Relaxed point defects in MgBeTe2 (I-42d)

Each is one defect in a periodic cell, named by the atoms that it adds and removes. Nearby atoms may have rearranged, and its site needn't be the most stable one. Unless it was free, the lattice is the bulk crystal's, which may come from another functional.

One interstitial F atom (Be12FMg12Te24, charge +1), loosely relaxed in r2SCAN+rVV10:
49
Lattice="3.0645 -9.1936 -5.8421 3.0645 9.1936 -5.8421 9.1936 -3.0645 5.8421" pbc="T T T"
Te 7.657 0.787 -9.406
Mg 6.07 -3.05 -8.963
Mg 6.052 3.035 -8.478
Te 4.546 -4.724 -7.476
Te 7.459 -1.199 -7.336
Te 4.407 1.245 -7.185
Be 6.036 -5.999 -6.031
Mg 9.28 -3.085 -5.847
Mg 9.23 3.037 -5.8
Mg 3.056 9.074 -5.813
Be 5.973 0.055 -5.742
F 5.131 -6.919 -5.276
Te 7.358 -4.539 -4.479
Te 13.4 -4.576 -4.422
Te 4.805 -1.549 -4.353
Te 10.972 -1.493 -4.378
Te 7.377 1.532 -4.394
Te 4.888 4.612 -4.423
Mg 9.15 -6.106 -3.011
Be 6.15 -3.043 -2.951
Be 6.116 3.072 -2.956
Be 12.163 -3.079 -2.909
Mg 9.175 0.024 -2.899
Mg 3.039 0.051 -2.942
Be 6.575 -9.398 -2.762
Te 4.684 -4.352 -1.456
Te 10.656 -4.36 -1.477
Te 7.653 -1.794 -1.473
Te 4.579 1.841 -1.513
Te 10.718 1.835 -1.465
Te 7.658 4.337 -1.516
Te 10.838 -10.457 -1.361
Te 7.808 -7.931 -1.36
Te 1.615 -1.788 -1.425
Mg 6.101 0.025 -0.076
Mg 12.238 -6.123 -0.034
Be 3.137 -3.091 -0.003
Be 9.168 -3.072 -0.014
Be 9.13 3.049 -0.026
Be 9.312 -9.209 0.094
Mg 12.151 0.051 0.077
Te 7.862 1.519 1.413
Te 10.579 -7.702 1.545
Te 8.001 -4.652 1.471
Te 4.502 -1.642 1.477
Te 10.385 -1.535 1.472
Be 9.148 0.028 2.89
Be 9.27 -6.145 2.957
Mg 6.301 -3.112 2.996

One interstitial F atom (Be24FMg24Te48, charge -1), relaxed in r2SCAN+rVV10:
97
Lattice="-9.1936 -9.1936 -5.8421 9.1936 -9.1936 -5.8421 6.1291 -6.1291 11.6842" pbc="T T T"
Te 1.796 -16.844 -10.213
Mg 0.009 -15.316 -8.743
Te 1.428 -19.745 -7.435
Te -4.539 -13.504 -7.342
Te 1.542 -13.524 -7.267
Be -6.011 -12.222 -5.859
Be 6.16 -12.229 -5.865
Mg -3.063 -15.31 -5.836
Mg 3.099 -15.308 -5.802
Be 0.017 -12.227 -5.821
Mg 3.068 -9.172 -5.826
Mg 9.196 -9.199 -5.822
Te 4.825 -19.957 -4.401
Te 1.269 -16.869 -4.41
Te -1.256 -13.775 -4.381
Te 4.9 -13.775 -4.373
Te -4.806 -10.661 -4.393
Te 7.358 -10.655 -4.388
Te -1.24 -7.644 -4.374
Te 4.826 -7.599 -4.358
Te 1.272 -10.687 -4.342
Mg 9.052 -12.549 -3.179
Mg 3.069 -18.384 -2.933
Be 0.017 -15.324 -2.937
Be 6.16 -15.325 -2.882
Mg 3.094 -12.251 -2.939
Mg -3.056 -12.236 -2.924
Be -6.164 -9.221 -2.908
Be 6.106 -9.15 -2.933
Be 0.026 -9.131 -2.855
Mg -3.082 -6.149 -2.924
Mg 3.009 -6.121 -2.842
Te -1.577 -4.284 -1.588
Te -1.507 -16.575 -1.454
Te 4.573 -16.586 -1.451
Te 1.539 -14.041 -1.474
Te 4.571 -10.418 -1.466
Te 7.657 -7.917 -1.462
Te 4.604 -22.716 -1.448
Te -1.53 -10.442 -1.449
Te -4.623 -7.945 -1.446
Te 7.612 -14.082 -1.313
Te 1.43 -7.807 -1.322
Mg 12.197 -12.243 -0.07
Be 9.216 -9.228 -0.058
Be 3.066 -21.439 0.006
Mg 0.023 -18.378 0.001
Mg 6.144 -18.365 -0.017
Be -3.022 -15.288 0.012
Be 3.06 -15.307 0.001
Be 9.202 -15.323 0.043
Mg 0.012 -12.235 -0.008
Mg 6.107 -12.215 0.015
Be -3.088 -9.213 0.022
Be 3.032 -9.137 -0.007
Mg -0.142 -5.828 0.269
Te 4.365 -19.91 1.446
Te 7.939 -16.874 1.481
Te 1.812 -16.84 1.468
Te -1.769 -13.768 1.481
Te 4.316 -13.772 1.47
Te 10.477 -13.79 1.482
Te 1.802 -10.705 1.459
Te 7.949 -10.718 1.459
Te -1.841 -7.717 1.484
Te 4.384 -7.696 1.479
F -0.983 -4.607 1.481
Te 2.089 -4.581 1.456
Be 3.108 -18.378 2.898
Be 9.19 -18.395 2.941
Mg 0.004 -15.324 2.947
Mg 6.146 -15.302 2.901
Mg 12.27 -15.323 2.937
Be 9.203 -12.254 2.922
Be -3.076 -12.248 2.924
Be 3.056 -12.237 2.923
Mg 0.004 -9.167 2.917
Mg 6.169 -9.207 2.941
Be 3.176 -6.133 2.939
Te 4.626 -17.102 4.37
Te 10.703 -17.108 4.384
Te 1.532 -13.502 4.387
Te 7.662 -13.51 4.383
Te -1.529 -10.98 4.375
Te 4.591 -10.978 4.392
Te 10.735 -10.982 4.378
Te 1.547 -7.357 4.371
Te 4.651 -4.845 4.413
Mg 3.109 -15.281 5.828
Be -0.015 -12.25 5.848
Be 6.136 -12.237 5.847
Mg 3.062 -9.167 5.855
Te 1.257 -10.721 7.3
Te 7.414 -10.706 7.291
Te 4.89 -7.62 7.285
Be 6.137 -9.171 8.733
Te 7.673 -7.941 10.245

One interstitial F atom (Be24FMg24Te48, atomic moments summing to 0.6 μB), loosely relaxed in r2SCAN+rVV10:
97
Lattice="-9.1936 -9.1936 -5.8421 9.1936 -9.1936 -5.8421 6.1291 -6.1291 11.6842" pbc="T T T"
Te 1.44 -17.094 -9.32
Mg -0.217 -15.128 -8.405
Te -4.599 -13.492 -7.279
Te 1.545 -13.432 -7.186
Te 1.474 -19.795 -7.126
Mg 3.087 -9.212 -5.852
Mg 3.078 -15.303 -5.798
Be -0.014 -12.174 -5.778
Be 6.173 -12.203 -5.832
Mg -3.092 -9.154 -5.805
Te 7.497 -10.596 -4.502
Te 4.832 -19.9 -4.436
Te 1.248 -16.844 -4.368
Te -1.277 -13.754 -4.353
Te 4.896 -13.751 -4.371
Te 4.87 -7.651 -4.389
Te -4.907 -10.676 -4.333
Te 1.269 -10.673 -4.339
Te -1.286 -7.635 -4.347
Mg 9.143 -12.219 -2.981
Be 6.154 -9.212 -2.973
Mg 3.059 -18.385 -2.931
Be -0.009 -15.306 -2.908
Be 6.148 -15.298 -2.916
Mg 3.062 -12.255 -2.92
Mg -3.078 -12.218 -2.894
Be 0.001 -9.154 -2.892
Mg -3.153 -6.118 -2.948
Mg 3.083 -6.105 -2.926
Be -6.063 -9.335 -2.625
Te -1.53 -16.583 -1.452
Te 4.606 -16.587 -1.483
Te 1.534 -14.055 -1.457
Te 7.695 -14.05 -1.467
Te 4.614 -10.452 -1.494
Te 1.547 -7.891 -1.46
Te -1.568 -4.321 -1.499
Te 4.625 -22.673 -1.446
Te -1.508 -10.453 -1.436
Te -4.546 -7.937 -1.351
Te 7.55 -7.976 -1.332
Be 3.072 -21.444 0.007
Mg 6.125 -18.378 -0.003
Be 3.083 -15.322 -0.018
Be 9.185 -15.338 0.026
Mg -0.007 -12.28 0.021
Mg 6.163 -12.239 -0.042
Be -2.999 -9.182 0.042
Be 3.082 -9.182 -0.032
Mg 0.001 -6.081 -0.036
Be 3.045 -3.044 0.033
Mg 12.269 -12.381 0.095
Be 9.153 -9.219 0.094
Mg 6.068 -6.094 0.088
Te 1.812 -16.86 1.432
Te 4.395 -13.791 1.406
Te 1.838 -10.729 1.414
Te 4.334 -19.907 1.483
Te 7.911 -16.869 1.476
Te -1.831 -13.798 1.467
Te 10.444 -13.85 1.542
Te 7.897 -10.747 1.534
Te 4.296 -7.673 1.499
Te -1.765 -7.605 1.452
Te 1.786 -4.59 1.485
Be 3.155 -12.239 2.844
Mg 0.087 -9.111 2.829
Be 9.174 -18.453 2.885
Be 3.062 -18.357 2.934
Mg -0.003 -15.356 2.885
Mg 6.132 -15.313 2.938
Be -3.119 -12.203 2.863
Mg 12.308 -15.345 2.991
Be 9.187 -12.281 2.967
Mg 6.102 -9.185 2.967
Be 3.037 -6.14 2.96
Te 1.647 -13.558 4.211
Te -1.58 -10.832 4.18
Te 10.719 -17.164 4.359
Te 4.574 -17.082 4.414
Te 7.649 -13.528 4.424
Te 4.577 -10.98 4.412
Te 10.732 -10.99 4.385
Te 4.601 -4.876 4.379
Te 1.551 -7.414 4.453
Be -0.25 -12.499 5.298
F -1.209 -13.677 5.407
Mg -2.693 -14.974 5.819
Mg 9.195 -9.198 5.838
Be 6.109 -6.154 5.85
Be 6.115 -12.245 5.866
Mg 2.93 -9.33 5.952
Te 1.013 -10.972 7.235
Te 7.395 -10.708 7.317
Te 4.819 -7.702 7.284
Be 6.119 -9.166 8.775
Te 7.657 -7.908 10.248

One interstitial N atom (Be12Mg12NTe24, charge -3), loosely relaxed in r2SCAN+rVV10:
49
Lattice="3.0645 -9.1936 -5.8421 3.0645 9.1936 -5.8421 9.1936 -3.0645 5.8421" pbc="T T T"
Mg 5.973 -3.35 -9.016
Be 9.121 -0.054 -8.762
Mg 6.059 3.053 -8.78
Te 7.526 -1.341 -7.41
Te 4.463 1.412 -7.221
Te 4.602 -4.847 -7.027
Mg 9.164 -3.076 -6.005
Be 6.057 0.021 -5.951
Be 12.196 -0.088 -5.855
Be 6.17 -6.117 -5.753
Mg 9.139 3.066 -5.849
Te 5.114 4.653 -4.486
Te 4.851 -7.675 -4.361
Te 7.476 -4.58 -4.35
Te 4.853 -1.497 -4.385
Te 10.872 -1.548 -4.398
Te 7.351 1.502 -4.444
Te 13.531 -4.398 -4.304
Be 6.163 -3.046 -2.978
Mg 9.132 0.004 -2.982
Be 6.211 3.171 -2.97
Mg 9.205 -6.186 -2.897
Be 12.215 -2.967 -2.894
Mg 3.051 0.021 -2.911
Mg 9.132 6.149 -2.83
Te 10.659 1.844 -1.719
Te 4.618 -4.311 -1.564
Te 10.646 -10.437 -1.462
Te 10.694 -4.33 -1.469
Te 1.507 -1.781 -1.463
Te 7.628 -1.763 -1.467
Te 4.575 1.874 -1.518
Te 7.653 4.334 -1.466
Te 7.584 -7.948 -1.448
Be 3.168 -2.997 -0.061
Mg 12.172 -12.181 -0.044
Mg 12.224 -6.087 0.032
Be 9.147 -3.084 -0.022
Mg 6.133 0.108 -0.026
Mg 12.067 0.336 0.219
Be 10.11 2.447 0.655
Te 10.417 -7.655 1.414
Te 7.851 -4.569 1.416
Te 10.449 -1.683 1.431
Te 4.378 -1.458 1.416
Te 7.859 1.548 1.463
N 11.081 1.548 1.469
Be 10.106 0.669 2.298
Be 9.176 -6.101 2.838

One interstitial N atom (Be12Mg12NTe24, charge -1), loosely relaxed in r2SCAN+rVV10:
49
Lattice="3.0645 -9.1936 -5.8421 3.0645 9.1936 -5.8421 9.1936 -3.0645 5.8421" pbc="T T T"
Te 7.787 0.701 -9.356
Mg 6.151 -2.909 -8.845
Be 9.631 -0.41 -8.483
Te 4.548 -4.728 -7.465
Te 4.654 1.358 -7.348
Te 7.769 -1.463 -7.055
Mg 3.37 -8.675 -5.86
Be 6.118 0.029 -5.851
Mg 9.128 3.036 -5.898
Mg 3.08 3.052 -5.864
Be 6.127 6.095 -5.862
Be 5.571 -6.229 -5.772
Mg 9.223 -3.27 -5.568
N 4.402 -7.029 -5.061
Te 13.593 -4.449 -4.517
Te 4.841 -1.535 -4.418
Te 4.841 4.613 -4.37
Te 7.23 -4.755 -4.319
Te 11.027 -1.515 -4.344
Te 7.356 1.556 -4.342
Mg 3.37 -6.141 -3.444
Mg 3.062 0.001 -2.956
Mg 9.16 -6.158 -2.908
Be 6.111 -3.077 -2.921
Be 12.345 -3.034 -2.926
Mg 9.211 0.038 -2.923
Be 6.032 3.054 -2.861
Mg 9.307 6.011 -2.86
Te 10.704 -10.402 -1.517
Te 4.542 -4.372 -1.54
Te 10.717 -4.295 -1.528
Te 7.656 -1.778 -1.497
Te 10.749 1.834 -1.455
Te 1.539 -1.692 -1.382
Te 4.445 1.806 -1.394
Te 7.627 4.318 -1.436
Te 7.768 -7.973 -1.332
Mg 12.226 -6.093 -0.075
Mg 6.094 0.029 -0.058
Be 9.186 -3.055 -0.036
Be 9.223 3.125 0.01
Be 9.291 -9.173 0.085
Te 7.952 -4.655 1.406
Te 4.523 -1.71 1.442
Te 10.433 -1.518 1.436
Te 7.89 1.575 1.389
Te 10.518 -7.603 1.505
Be 9.145 0.071 2.853
Be 9.243 -6.073 2.965

One interstitial N atom (Be12Mg12NTe24, charge +1, atomic moments summing to 1.2 μB), loosely relaxed in r2SCAN+rVV10:
49
Lattice="3.0645 -9.1936 -5.8421 3.0645 9.1936 -5.8421 9.1936 -3.0645 5.8421" pbc="T T T"
Mg 6.124 -3.119 -8.604
Mg 5.768 3.405 -8.4
Te 7.68 -1.065 -7.501
Te 4.49 1.281 -7.231
Te 4.666 -5.077 -7.119
Mg 9.119 -2.962 -5.977
Be 6.16 0.02 -5.899
Be 12.199 -0.028 -5.863
Mg 3.137 -3.139 -5.839
Mg 9.197 3.063 -5.833
Be 6.119 6.141 -5.836
Be 6.387 -6.516 -5.487
Te 3.881 -7.645 -4.407
N 5.888 -7.634 -4.403
Te 7.474 -4.587 -4.377
Te 4.935 -1.555 -4.43
Te 10.946 -1.548 -4.416
Te 7.388 1.55 -4.398
Te 4.851 4.624 -4.355
Te 13.459 -4.691 -4.271
Be 6.367 -8.759 -3.322
Mg 3.144 -0.014 -2.968
Mg 9.078 6.135 -2.973
Mg 9.293 -6.072 -2.906
Be 6.188 -3.056 -2.948
Be 12.203 -3.051 -2.915
Mg 9.198 0.028 -2.945
Be 6.142 3.082 -2.92
Be 12.19 3.082 -2.944
Te 10.636 -10.473 -1.504
Te 7.708 -7.841 -1.484
Te 1.582 -1.833 -1.537
Te 7.754 -1.837 -1.496
Te 4.696 1.717 -1.465
Te 4.652 -4.283 -1.441
Te 10.785 -4.343 -1.387
Te 10.702 1.82 -1.442
Te 7.641 4.346 -1.437
Mg 11.897 5.748 -0.335
Be 9.22 -3.085 0.025
Mg 6.255 -0.059 -0.045
Be 9.142 3.036 0.036
Mg 12.176 0.04 0.097
Te 10.358 -7.614 1.402
Te 4.335 -1.468 1.367
Te 7.881 -4.559 1.475
Te 10.452 -1.565 1.519
Te 7.95 1.482 1.509
Be 9.23 -0.034 2.993

One interstitial N atom (Be12Mg12NTe24, charge +3), loosely relaxed in r2SCAN+rVV10:
49
Lattice="3.0645 -9.1936 -5.8421 3.0645 9.1936 -5.8421 9.1936 -3.0645 5.8421" pbc="T T T"
Mg 6.12 -2.974 -8.842
Be 9.346 -0.154 -8.62
Te 4.54 -4.701 -7.372
Te 4.713 1.309 -7.442
Te 7.628 -1.222 -7.308
Be 6.079 -5.558 -5.811
Mg 9.219 -3.002 -5.838
Be 6.116 0.051 -5.832
Mg 9.171 3.047 -5.755
Be 6.121 5.994 -5.757
N 6.481 -7.088 -5.72
Te 5.06 -7.944 -4.5
Te 13.482 -4.558 -4.439
Te 4.864 -1.519 -4.419
Te 11.017 -1.486 -4.418
Te 7.408 -4.386 -4.251
Te 7.309 1.537 -4.305
Te 4.794 4.516 -4.328
Mg 2.847 -0.246 -3.062
Mg 3.2 -6.061 -3.042
Mg 9.192 -6.08 -2.889
Be 12.277 -3.013 -2.94
Mg 9.188 -0.007 -2.946
Be 12.247 2.978 -2.882
Be 6.072 -2.945 -2.795
Be 6.048 3.037 -2.824
Mg 9.222 6.017 -2.811
Te 10.737 -10.422 -1.488
Te 10.709 -4.216 -1.486
Te 4.513 1.363 -1.451
Te 10.68 1.773 -1.469
Te 7.666 -7.901 -1.441
Te 4.613 -4.34 -1.431
Te 1.52 -1.955 -1.408
Te 7.689 -1.773 -1.433
Te 7.571 4.269 -1.399
Mg 12.191 6.03 -0.153
Mg 12.288 -0.037 -0.081
Be 9.24 -9.177 0.017
Mg 12.204 -6.032 -0.038
Be 9.186 3.03 0.019
Be 9.199 -3.052 0.055
Mg 6.239 -0.167 0.228
Te 10.487 -7.635 1.429
Te 7.954 -4.622 1.482
Te 4.341 -1.666 1.527
Te 10.469 -1.482 1.455
Te 7.917 1.564 1.498
Be 9.205 0.022 2.935

One interstitial N atom (Be12Mg12NTe24, charge -2, atomic moments summing to 0.6 μB), loosely relaxed in r2SCAN+rVV10:
49
Lattice="3.0645 -9.1936 -5.8421 3.0645 9.1936 -5.8421 9.1936 -3.0645 5.8421" pbc="T T T"
Mg 5.997 -3.301 -8.964
Be 9.131 -0.051 -8.762
Mg 6.071 3.053 -8.785
Te 7.517 -1.324 -7.415
Te 4.463 1.422 -7.23
Te 4.583 -4.839 -7.04
Mg 9.121 -3.066 -5.961
Be 12.196 -0.075 -5.863
Be 6.034 0.017 -5.949
Mg 9.147 3.066 -5.85
Be 6.156 -6.114 -5.759
Te 7.351 1.481 -4.464
Te 4.859 -7.675 -4.36
Te 13.506 -4.374 -4.37
Te 4.839 -1.502 -4.388
Te 10.872 -1.545 -4.412
Te 5.139 4.659 -4.382
Te 7.451 -4.587 -4.342
Be 6.139 -3.046 -2.97
Mg 9.117 -0.02 -2.985
Be 6.169 3.018 -2.95
Mg 9.195 -6.163 -2.877
Be 12.205 -2.959 -2.894
Mg 3.025 0.005 -2.928
Mg 9.17 6.113 -2.838
Te 10.631 1.852 -1.736
Te 10.644 -10.429 -1.486
Te 7.589 -7.949 -1.451
Te 4.61 -4.321 -1.547
Te 10.695 -4.312 -1.462
Te 1.51 -1.81 -1.452
Te 7.615 -1.768 -1.468
Te 4.545 1.826 -1.495
Te 7.579 4.303 -1.489
Mg 12.221 -12.168 -0.067
Mg 12.202 -6.083 0.04
Be 9.144 -3.055 -0.027
Be 3.176 -3.022 -0.034
Mg 6.129 0.077 -0.007
Mg 12.091 0.337 0.189
Be 10.187 2.472 0.615
Te 10.416 -7.671 1.419
Te 7.874 -4.574 1.408
Te 10.433 -1.631 1.438
Te 7.869 1.607 1.421
Te 4.383 -1.485 1.453
N 11.165 1.604 1.459
Be 10.182 0.724 2.284
Be 9.186 -6.112 2.837

One interstitial N atom (Be12Mg12NTe24, atomic moments summing to 0.6 μB), loosely relaxed in r2SCAN+rVV10:
49
Lattice="3.0645 -9.1936 -5.8421 3.0645 9.1936 -5.8421 9.1936 -3.0645 5.8421" pbc="T T T"
Mg 6.116 -3.123 -8.615
Mg 5.819 3.372 -8.521
Te 7.671 -1.106 -7.482
Te 4.509 1.287 -7.247
Te 4.657 -5.031 -7.143
Mg 9.137 -2.942 -5.972
Be 6.158 0.001 -5.902
Be 12.217 -0.013 -5.859
Mg 3.126 -3.13 -5.842
Be 6.392 -6.471 -5.421
Te 3.914 -7.644 -4.409
N 5.92 -7.628 -4.413
Te 7.499 -4.527 -4.381
Te 4.906 -1.537 -4.414
Te 10.966 -1.54 -4.407
Te 7.402 1.548 -4.413
Te 4.85 4.613 -4.369
Te 13.42 -4.729 -4.267
Be 6.381 -8.786 -3.411
Be 6.193 -3.039 -2.951
Mg 9.203 0.027 -2.953
Mg 9.256 -6.066 -2.898
Be 12.209 -3.056 -2.909
Mg 3.127 0.007 -2.932
Be 6.142 3.067 -2.931
Be 12.181 3.103 -2.94
Mg 9.108 6.125 -2.938
Te 10.666 -10.489 -1.47
Te 7.711 -7.889 -1.507
Te 4.654 -4.304 -1.472
Te 1.569 -1.83 -1.515
Te 7.741 -1.809 -1.485
Te 4.675 1.761 -1.462
Te 10.769 -4.329 -1.386
Te 10.694 1.82 -1.44
Te 7.637 4.332 -1.434
Mg 11.957 5.768 -0.194
Mg 6.145 -6.155 -0.038
Be 3.074 -3.083 -0.011
Be 9.206 -3.073 0.028
Mg 6.195 -0.053 -0.045
Be 9.111 3.01 0.049
Mg 12.186 0.026 0.079
Te 10.34 -7.577 1.408
Te 4.36 -1.543 1.379
Te 7.863 -4.562 1.461
Te 10.445 -1.554 1.522
Te 7.9 1.467 1.516
Be 9.218 -0.016 3.001

One interstitial N atom (Be12Mg12NTe24, charge +2, atomic moments summing to 0.6 μB), loosely relaxed in r2SCAN+rVV10:
49
Lattice="3.0645 -9.1936 -5.8421 3.0645 9.1936 -5.8421 9.1936 -3.0645 5.8421" pbc="T T T"
Mg 6.144 -2.968 -8.841
Be 9.366 -0.158 -8.654
Te 4.511 -4.698 -7.398
Te 4.682 1.308 -7.402
Te 7.643 -1.219 -7.305
Mg 9.227 -2.978 -5.851
Be 6.109 0.056 -5.851
N 6.343 -7.059 -5.809
Be 6.032 -5.51 -5.839
Mg 9.185 3.039 -5.757
Be 6.142 6.01 -5.795
Te 5.033 -7.924 -4.463
Te 13.48 -4.572 -4.408
Te 4.867 -1.499 -4.391
Te 11.008 -1.476 -4.391
Te 7.426 -4.419 -4.278
Te 7.312 1.529 -4.291
Te 4.804 4.542 -4.345
Mg 3.152 -6.057 -2.998
Be 12.266 -3.01 -2.953
Mg 2.859 -0.21 -3.044
Mg 9.195 -6.089 -2.876
Mg 9.19 0.001 -2.916
Be 12.247 2.987 -2.909
Be 6.09 3.112 -2.877
Be 6.089 -2.964 -2.83
Mg 9.241 6.011 -2.824
Te 10.747 -10.455 -1.456
Te 10.733 -4.254 -1.479
Te 10.696 1.778 -1.451
Te 7.674 -7.911 -1.437
Te 4.639 -4.359 -1.432
Te 1.532 -1.934 -1.413
Te 7.698 -1.792 -1.431
Te 4.559 1.406 -1.398
Te 7.585 4.289 -1.387
Mg 12.271 -0.03 -0.071
Mg 12.183 6.002 -0.146
Be 9.226 -9.183 0.004
Mg 12.2 -6.032 0.003
Be 9.2 -3.077 0.018
Be 9.177 3.032 0.007
Mg 6.258 -0.216 0.239
Te 10.493 -7.66 1.44
Te 7.963 -4.629 1.489
Te 4.364 -1.696 1.547
Te 10.462 -1.503 1.459
Te 7.905 1.56 1.503
Be 9.169 -0.01 2.905
